Relaxed structures: P42/mnm IrO2(110) on P4/mbm Mo3B2(100)

1 cell of IrO2(110) on 1 of Mo3B2(100), with [001] along [001]; the film is strained by −0.5% and −4.9% in the plane and +0.6% along its normal. The learned potential PET-MAD placed the film on the substrate, for up to three pairs of terminations. DFT then relaxed up to 6 Å on each side of the interface, with the rest of the substrate held and the rest of the film rigid, and the same atoms of each slab alone.

The interface (8 B, 8 Ir, 12 Mo and 16 O atoms), relaxed in r2SCAN+rVV10:
44
Lattice="3.1421 0 0 0 6.0104 0 0 0 38.4" pbc="T T F"
Mo 1.572 0.924 7.363
B 0 5.398 7.711
Mo 0.003 3.009 8.119
B 0.001 0.691 8.94
Mo 1.571 4.936 9.295
Mo 1.571 1.992 10.118
B 3.141 3.67 10.525
Mo 0 6.007 11.233
B 0 2.329 11.861
Mo 1.571 4.043 12.245
Mo 1.571 1.038 13.141
B 0 5.327 13.55
Mo 0 3.002 14.177
B 0 0.656 14.883
Mo 1.571 5.012 15.291
Mo 1.571 1.915 16.114
B 0 3.661 16.417
Mo 0 5.894 17.455
B 0.001 2.254 17.783
Mo 1.572 3.948 18.082
O 0.001 1.41 18.981
O 1.572 3.364 19.974
Ir 0.001 4.579 20.201
Ir 1.572 1.468 20.363
O 1.572 5.615 20.717
O 0.001 1.559 21.568
O 0.001 4.306 22.284
O 1.572 0.228 23.494
Ir 0.001 1.37 23.517
Ir 1.572 4.367 23.504
O 1.572 2.502 23.558
O 0.001 4.36 24.74
O 0.001 1.349 25.483
O 1.573 3.224 26.647
Ir 1.572 1.359 26.709
Ir 0.002 4.351 26.717
O 1.572 5.497 26.783
O 0.001 1.457 27.911
O 0 4.176 28.674
O 1.571 0.132 29.67
Ir 3.142 1.267 29.833
Ir 1.572 4.278 29.933
O 1.571 2.381 30.227
O 0.001 4.476 31.078

The strained slab of P42/mnm IrO2(110) alone (8 Ir and 16 O atoms), relaxed in r2SCAN+rVV10:
24
Lattice="3.1421 0 0 0 6.0104 0 0 0 25.6" pbc="T T F"
O 0.001 1.375 6.789
O 1.572 5.451 7.89
Ir 1.572 1.318 7.97
O 1.572 3.187 8.041
Ir 0.001 4.318 8.059
O 0.001 1.304 9.215
O 0.001 4.459 9.983
O 1.57 2.494 11.149
O 1.57 0.226 11.216
Ir 3.141 1.356 11.177
Ir 1.572 4.367 11.203
O 0.001 4.354 12.426
O 0.001 1.344 13.169
O 1.572 3.219 14.333
Ir 1.572 1.354 14.395
Ir 0.001 4.345 14.403
O 1.572 5.492 14.469
O 0.001 1.452 15.597
O 3.142 4.17 16.36
O 1.57 0.127 17.356
Ir 3.141 1.262 17.519
Ir 1.572 4.272 17.619
O 1.571 2.376 17.913
O 0.001 4.47 18.764

The interface (8 B, 8 Ir, 12 Mo and 16 O atoms), relaxed in r2SCAN+rVV10:
44
Lattice="3.1421 0 0 0 6.0104 0 0 0 38.4" pbc="T T F"
B 0.002 2.411 7.107
Mo 1.569 3.976 7.414
Mo 1.571 1.036 8.107
B 0.001 5.343 8.521
Mo 3.141 3.031 9.26
B 0 0.703 9.822
Mo 1.573 5.011 10.294
Mo 1.571 1.947 11.203
B 0 3.688 11.551
Mo 0 0 12.226
B 0 2.323 12.912
Mo 1.571 4.03 13.251
Mo 1.571 1.059 14.203
B 0 5.345 14.514
Mo 3.142 3.013 15.236
B 3.142 0.78 16.02
Mo 1.571 5.041 16.246
Mo 1.57 2.041 17.282
B 3.142 3.812 17.322
Mo 0 5.855 18.263
O 1.569 2.538 19.31
O 3.14 0.624 20.154
Ir 1.569 5.468 20.422
Ir 3.14 2.499 20.561
O 3.14 4.363 20.765
O 1.569 2.432 21.772
O 1.568 5.564 22.536
Ir 1.568 2.515 23.734
O 3.139 3.656 23.733
Ir 3.139 5.528 23.744
O 3.139 1.383 23.754
O 1.568 5.526 24.967
O 1.568 2.516 25.71
Ir 3.139 2.526 26.936
O 3.139 4.391 26.873
Ir 1.569 5.517 26.944
O 3.139 0.653 27.009
O 1.568 2.623 28.138
O 1.567 5.342 28.901
O 3.137 1.298 29.897
Ir 1.566 2.434 30.06
Ir 3.139 5.444 30.159
O 3.138 3.548 30.453
O 1.568 5.642 31.305

The interface (8 B, 8 Ir, 12 Mo and 16 O atoms), relaxed in r2SCAN+rVV10:
44
Lattice="3.1421 0 0 0 6.0104 0 0 0 38.4" pbc="T T F"
Mo 3.138 0.13 7.228
B 3.139 2.267 7.922
Mo 1.573 4.006 8.249
Mo 1.57 0.981 9.078
B 3.141 5.27 9.422
Mo 3.14 2.999 10.15
B 0 0.673 10.844
Mo 1.571 4.98 11.184
Mo 1.571 1.969 12.112
B 0 3.682 12.468
Mo 0 0 13.145
B 0.002 2.343 13.822
Mo 1.571 4.047 14.182
Mo 1.571 1.062 15.07
B 0.002 5.328 15.518
Mo 3.137 3.021 16.172
B 0.001 0.709 16.747
Mo 1.626 5.056 17.233
Mo 1.561 1.833 18.074
B 2.938 3.532 18.334
O 2.083 0.016 19.129
O 0.776 1.881 20.023
Ir 2.368 3.069 20.321
Ir 0.613 6.001 20.485
O 0.748 4.131 20.823
O 2.19 0.049 21.695
O 2.251 2.817 22.416
Ir 0.666 2.868 23.634
O 0.649 4.739 23.62
Ir 2.215 5.882 23.642
O 0.65 1.004 23.683
O 2.237 2.861 24.866
O 2.237 5.861 25.609
O 0.667 1.725 26.772
Ir 2.238 2.852 26.843
Ir 0.667 5.871 26.835
O 0.666 3.998 26.909
O 2.237 5.968 28.037
O 2.236 2.677 28.8
O 0.665 4.643 29.796
Ir 2.236 5.779 29.959
Ir 0.666 2.779 30.058
O 0.666 0.882 30.353
O 2.237 2.977 31.204
